Relaxed structures from a DFT study of SiF2 adsorbed on bare NiAl(110)

They can include metastable forms and reference structures, such as a clean host or a free molecule. Learned potentials proposed many of the starting structures, and made any amorphous part.

A slab (Al32F2Ni32Si), relaxed in r2SCAN+rVV10 with the first 32 atoms held:
67
Lattice="11.4299 0 0 -5.7149 8.0822 0 0 0 23" pbc="T T F"
Al 1.429 0 5
Al 4.286 0 5
Al 7.144 0 5
Al 10.001 0 5
Ni 0 2.021 5
Ni 2.857 2.021 5
Ni 5.715 2.021 5
Ni 8.572 2.021 5
Al -1.429 4.041 5
Al 1.429 4.041 5
Al 4.286 4.041 5
Al 7.144 4.041 5
Ni -2.857 6.062 5
Ni 0 6.062 5
Ni 2.857 6.062 5
Ni 5.715 6.062 5
Ni 0 0 7.021
Ni 2.857 0 7.021
Ni 5.715 0 7.021
Ni 8.572 0 7.021
Al -1.429 2.021 7.021
Al 1.429 2.021 7.021
Al 4.286 2.021 7.021
Al 7.144 2.021 7.021
Ni -2.857 4.041 7.021
Ni 0 4.041 7.021
Ni 2.857 4.041 7.021
Ni 5.715 4.041 7.021
Al -4.286 6.062 7.021
Al -1.429 6.062 7.021
Al 1.429 6.062 7.021
Al 4.286 6.062 7.021
Al 4.286 0 9.048
Al 10.001 0 9.025
Ni -0.001 2.004 9.027
Ni 2.849 2.013 9.022
Ni 5.727 2.013 9.026
Ni 8.572 2.006 9.027
Al 1.429 4.041 9.023
Al 4.287 4.026 9.033
Al 7.144 4.041 9.022
Al -1.429 4.056 9.033
Ni -2.869 6.069 9.027
Ni 0.009 6.069 9.022
Ni 2.858 6.078 9.027
Ni 5.716 6.077 9.027
Al 1.42 -0.001 9.062
Al 7.152 0.001 9.062
Ni 2.828 4.011 10.933
Ni 5.744 4.011 10.933
Ni 0.029 4.071 10.933
Ni 8.543 4.071 10.934
Ni 2.861 0.001 10.959
Ni -0.003 8.081 10.96
Ni 8.659 0.002 11.063
Al 4.288 2.019 11.145
Al -1.431 2.136 11.069
Al 4.288 5.946 11.068
Al -1.431 6.064 11.145
Ni 5.628 8.081 11.062
Al 1.409 2.009 11.152
Al 7.165 2.011 11.159
Al 1.448 6.074 11.152
Al 7.123 6.071 11.159
Si 4.287 8.081 12.855
F 10.022 1.225 13.884
F 4.267 6.851 13.882

A slab (Al32F2Ni32Si), relaxed in rev-vdW-DF2 with the first 32 atoms held:
67
Lattice="11.5225 0 0 -5.7612 8.1476 0 0 0 23.1863" pbc="T T F"
Al 1.441 0 5.04
Al 4.321 0 5.04
Al 7.202 0 5.04
Al 10.082 0 5.04
Ni 0 2.037 5.04
Ni 2.88 2.037 5.04
Ni 5.761 2.037 5.04
Ni 8.641 2.037 5.04
Al -1.441 4.074 5.04
Al 1.441 4.074 5.04
Al 4.321 4.074 5.04
Al 7.202 4.074 5.04
Ni -2.88 6.111 5.04
Ni 0 6.111 5.04
Ni 2.88 6.111 5.04
Ni 5.761 6.111 5.04
Ni 0 0 7.078
Ni 2.88 0 7.078
Ni 5.761 0 7.078
Ni 8.641 0 7.078
Al -1.441 2.037 7.078
Al 1.441 2.037 7.078
Al 4.321 2.037 7.078
Al 7.202 2.037 7.078
Ni -2.88 4.074 7.078
Ni 0 4.074 7.078
Ni 2.88 4.074 7.078
Ni 5.761 4.074 7.078
Al -4.321 6.111 7.078
Al -1.441 6.111 7.078
Al 1.441 6.111 7.078
Al 4.321 6.111 7.078
Al 4.321 0 9.123
Al 7.212 0.001 9.138
Al 10.082 0 9.104
Ni -0.002 2.019 9.098
Ni 2.871 2.028 9.091
Ni 5.774 2.028 9.096
Ni 8.642 2.021 9.098
Al -1.441 4.093 9.106
Al 1.44 4.074 9.097
Al 4.322 4.055 9.106
Al 7.202 4.074 9.096
Ni -2.894 6.12 9.096
Ni 0.009 6.12 9.091
Ni 2.882 6.129 9.098
Ni 5.761 6.127 9.098
Al -4.331 8.147 9.138
Ni 2.849 4.04 11.025
Ni 5.792 4.039 11.024
Ni 0.032 4.109 11.025
Ni 8.611 4.109 11.025
Ni 2.882 0.001 11.051
Ni -0.001 8.147 11.052
Ni 8.724 0.003 11.163
Al 4.324 2.033 11.247
Al -1.443 2.164 11.158
Al 4.324 5.984 11.157
Al -1.443 6.115 11.247
Ni 5.679 8.145 11.162
Al 1.419 2.025 11.255
Al 7.224 2.028 11.264
Al 1.461 6.123 11.255
Al 7.179 6.12 11.264
Si 10.083 0 12.963
F 10.105 1.243 14
F 4.302 6.902 13.998

A slab (Al32F2Ni32Si), relaxed in vdW-DF2 with the first 32 atoms held:
67
Lattice="11.7522 0 0 -5.8761 8.3101 0 0 0 23.6486" pbc="T T F"
Al 1.469 0 5.141
Al 4.407 0 5.141
Al 7.346 0 5.141
Al 10.283 0 5.141
Ni 0 2.078 5.141
Ni 2.938 2.078 5.141
Ni 5.876 2.078 5.141
Ni 8.814 2.078 5.141
Al -1.469 4.155 5.141
Al 1.469 4.155 5.141
Al 4.407 4.155 5.141
Al 7.346 4.155 5.141
Ni -2.938 6.233 5.141
Ni 0 6.233 5.141
Ni 2.938 6.233 5.141
Ni 5.876 6.233 5.141
Ni 0 0 7.219
Ni 2.938 0 7.219
Ni 5.876 0 7.219
Ni 8.814 0 7.219
Al -1.469 2.078 7.219
Al 1.469 2.078 7.219
Al 4.407 2.078 7.219
Al 7.346 2.078 7.219
Ni -2.938 4.155 7.219
Ni 0 4.155 7.219
Ni 2.938 4.155 7.219
Ni 5.876 4.155 7.219
Al -4.407 6.233 7.219
Al -1.469 6.233 7.219
Al 1.469 6.233 7.219
Al 4.407 6.233 7.219
Al 4.407 0 9.319
Al 7.362 0.002 9.337
Al 10.284 0 9.312
Ni -0.004 2.057 9.269
Ni 2.925 2.065 9.261
Ni 5.893 2.065 9.265
Ni 8.816 2.058 9.268
Al 4.408 4.129 9.293
Al -1.47 4.182 9.293
Al 1.469 4.156 9.287
Al 7.345 4.155 9.286
Ni -2.955 6.246 9.265
Ni 0.013 6.246 9.261
Ni 2.942 6.254 9.27
Ni 5.874 6.252 9.267
Al -4.424 8.309 9.337
Ni 2.931 0.002 11.291
Ni 2.908 4.115 11.259
Ni 5.906 4.113 11.259
Ni -2.967 4.197 11.259
Ni 0.031 4.196 11.259
Ni 0.005 8.309 11.291
Ni 8.902 0.005 11.447
Al -1.472 2.22 11.362
Al 4.412 6.091 11.362
Ni 5.79 8.305 11.447
Al 1.447 2.068 11.488
Al 4.41 2.068 11.48
Al 7.37 2.072 11.499
Al -1.472 6.242 11.48
Al 1.492 6.244 11.488
Al 7.321 6.238 11.499
Si 10.284 0.001 13.277
F 10.308 1.257 14.323
F 4.381 7.054 14.322
